Relaxed surfaces of CuS (P-3m1)

Miller indices refer to the conventional cell with roughly a = 3.7 Å, c = 22.2 Å. A slab's termination, or an adsorbate's site, needn't be the most stable one. Unless it was free, the lattice is the bulk crystal's, which may come from another functional.

A (0001) slab (8 Cu and 8 S atoms), relaxed in r2SCAN with the first 8 atoms held:
16
Lattice="3.7402 0 0 -1.8701 3.2391 0 0 0 34.2927" pbc="T T F"
S 1.87 1.08 12.382
Cu 0 0 13.109
S 0 0 15.334
Cu 0 2.159 15.965
S 0 2.159 18.278
Cu 1.87 1.08 18.915
Cu 0 2.159 20.689
S 1.87 1.08 21.326
Cu 1.87 1.08 7.128
S 0 2.159 7.199
Cu 0 2.159 9.489
S 1.87 1.08 10.28
Cu 1.87 1.08 23.604
S 0 0 24.25
Cu 0 0 26.523
S 0 2.159 27.055
